Relaxed crystal structures

NaGdBr4 (P2/c), relaxed in r2SCAN:
{"group": "P2/c", "cell": {"a": 6.724, "b": 8.188, "c": 7.218, "beta": 92.02}, "sites": [["Gd", "2e", 0, 0.1535, 0.25], ["Na", "2f", 0.5, 0.6397, 0.25], ["Br", "4g", 0.233, 0.107, 0.9306], ["Br", "4g", 0.2545, 0.3785, 0.4109]]}

KGdH4 (Pnma), relaxed in r2SCAN:
{"group": "Pnma", "cell": {"a": 5.989, "b": 3.6, "c": 15.25}, "sites": [["Gd", "4c", 0.2499, 0.25, 0.0547], ["K", "4c", 0.7277, 0.75, 0.1988], ["H", "4c", 0.1328, 0.75, 0.9648], ["H", "4c", 0.4922, 0.75, 0.0528], ["H", "4c", 0.119, 0.75, 0.1244], ["H", "4c", 0.3997, 0.25, 0.1853]]}

KGdF4 (Pnma), relaxed in r2SCAN:
{"group": "Pnma", "cell": {"a": 6.139, "b": 3.647, "c": 15.394}, "sites": [["Gd", "4c", 0.2488, 0.25, 0.0598], ["K", "4c", 0.7234, 0.75, 0.2019], ["F", "4c", 0.1353, 0.75, 0.9629], ["F", "4c", 0.5042, 0.75, 0.0578], ["F", "4c", 0.1058, 0.75, 0.1328], ["F", "4c", 0.4079, 0.25, 0.1909]]}

CsGdI4 (Pbcm), relaxed in r2SCAN:
{"group": "Pbcm", "cell": {"a": 8.563, "b": 11.558, "c": 11.767}, "sites": [["Gd", "4a", 0, 0, 0], ["Cs", "4d", 0.4727, 0.1749, 0.25], ["I", "4c", 0.1463, 0.25, 0], ["I", "4d", 0.8917, 0.0327, 0.25], ["I", "8e", 0.3113, 0.9135, 0.0707]]}

KGdI4 (P-1), relaxed in r2SCAN:
{"group": "P-1", "cell": {"a": 8.536, "b": 7.926, "c": 7.575, "alpha": 100.91, "beta": 89.5, "gamma": 91.29}, "sites": [["Gd", "2i", 0.0561, 0.1979, 0.2967], ["K", "2i", 0.5478, 0.3061, 0.7184], ["I", "2i", 0.3719, 0.2561, 0.1327], ["I", "2i", 0.8966, 0.1923, 0.9319], ["I", "2i", 0.8061, 0.4985, 0.3926], ["I", "2i", 0.2313, 0.0019, 0.5664]]}

GdPS4 (I41/acd), relaxed in r2SCAN:
{"group": "I4_1/acd", "origin": 2, "cell": {"a": 10.809, "c": 19.179}, "sites": [["Gd", "8a", 0, 0.25, 0.375], ["Gd", "8b", 0, 0.25, 0.125], ["P", "16e", 0.0377, 0, 0.25], ["S", "32g", 0.1367, 0.1605, 0.247], ["S", "32g", 0.9336, 0.9964, 0.1615]]}

KGdI4 (P2/m), relaxed in HSE06:
{"group": "P2/m", "cell": {"a": 8.268, "b": 4.651, "c": 7.566, "beta": 93.08}, "sites": [["Gd", "1a", 0, 0, 0], ["K", "1h", 0.5, 0.5, 0.5], ["I", "2m", 0.3134, 0, 0.2198], ["I", "2n", 0.8711, 0.5, 0.2288]]}

NaGdI4 (P2/m), relaxed in r2SCAN:
{"group": "P2/m", "cell": {"a": 7.692, "b": 4.548, "c": 7.212, "beta": 93.49}, "sites": [["Gd", "1a", 0, 0, 0], ["Na", "1h", 0.5, 0.5, 0.5], ["I", "2m", 0.3288, 0, 0.2509], ["I", "2n", 0.849, 0.5, 0.2341]]}

NaGdI4 (P2/m), relaxed in HSE06:
{"group": "P2/m", "cell": {"a": 7.782, "b": 4.567, "c": 7.356, "beta": 95.13}, "sites": [["Gd", "1a", 0, 0, 0], ["Na", "1h", 0.5, 0.5, 0.5], ["I", "2m", 0.327, 0, 0.2548], ["I", "2n", 0.8518, 0.5, 0.2242]]}

NaGdI4 (P2/c), relaxed in r2SCAN:
{"group": "P2/c", "cell": {"a": 7.265, "b": 9.113, "c": 7.704, "beta": 91.09}, "sites": [["Gd", "2e", 0, 0.1364, 0.25], ["Na", "2e", 0, 0.6158, 0.25], ["I", "4g", 0.2399, 0.1131, 0.9242], ["I", "4g", 0.2484, 0.3614, 0.4131]]}

NaGdI4 (P2/m), relaxed in r2SCAN:
{"group": "P2/m", "cell": {"a": 7.187, "b": 4.487, "c": 7.879, "beta": 89.26}, "sites": [["Gd", "1a", 0, 0, 0], ["Na", "1f", 0, 0.5, 0.5], ["I", "2m", 0.2393, 0, 0.3126], ["I", "2n", 0.2483, 0.5, 0.8442]]}
